Relaxed crystal structures

NaVSe2 (R-3m), relaxed in r2SCAN+rVV10:
{"group": "R-3m", "cell": {"a": 3.737, "c": 20.446}, "sites": [["V", "3a", 0, 0, 0], ["Na", "3b", 0, 0, 0.5], ["Se", "6c", 0, 0, 0.2634]]}

Al2VSe4 (P-3m1), relaxed in r2SCAN+rVV10:
{"group": "P-3m1", "cell": {"a": 3.833, "c": 12.839}, "sites": [["V", "1b", 0, 0, 0.5], ["Al", "2d", "1/3", "2/3", 0.2137], ["Se", "2d", "1/3", "2/3", 0.3928], ["Se", "2d", "1/3", "2/3", 0.8693]]}

MgV2Se3 (P63/mcm), relaxed in r2SCAN+rVV10:
{"group": "P6_3/mcm", "cell": {"a": 6.521, "c": 6.158}, "sites": [["Mg", "2b", 0, 0, 0], ["V", "4d", "1/3", "2/3", 0], ["Se", "6g", 0.3362, 0, 0.25]]}

VSiSe3 (R-3), relaxed in r2SCAN+rVV10:
{"group": "R-3", "cell": {"a": 6.293, "c": 19.364}, "sites": [["V", "6c", 0, 0, 0.3337], ["Si", "6c", 0, 0, 0.058], ["Se", "18f", -0.0008, 0.3534, 0.0839]]}

MgVSe2 (Pmma), relaxed in r2SCAN+rVV10:
{"group": "Pmma", "cell": {"a": 6.206, "b": 3.768, "c": 6.592}, "sites": [["V", "2a", 0, 0, 0], ["Mg", "2d", 0, 0.5, 0.5], ["Se", "2e", 0.25, 0, 0.3278], ["Se", "2f", 0.25, 0.5, 0.8365]]}

MgV2Se3 (P-6m2), relaxed in r2SCAN+rVV10:
{"group": "P-6m2", "cell": {"a": 3.778, "c": 18.389}, "sites": [["V", "2g", 0, 0, 0.081], ["V", "2g", 0, 0, 0.242], ["Mg", "2g", 0, 0, 0.4127], ["Se", "1c", "1/3", "2/3", 0], ["Se", "2i", "2/3", "1/3", 0.1618], ["Se", "2h", "1/3", "2/3", 0.3251], ["Se", "1f", "2/3", "1/3", 0.5]]}

MgV2Se3 (P63/mmc), relaxed in r2SCAN+rVV10:
{"group": "P6_3/mmc", "cell": {"a": 3.784, "c": 36.663}, "sites": [["V", "4f", "2/3", "1/3", 0.2094], ["V", "4f", "2/3", "1/3", 0.1288], ["Mg", "4f", "2/3", "1/3", 0.0432], ["Se", "2a", 0, 0, 0], ["Se", "4f", "1/3", "2/3", 0.0872], ["Se", "4e", 0, 0, 0.169], ["Se", "2c", "1/3", "2/3", 0.25]]}
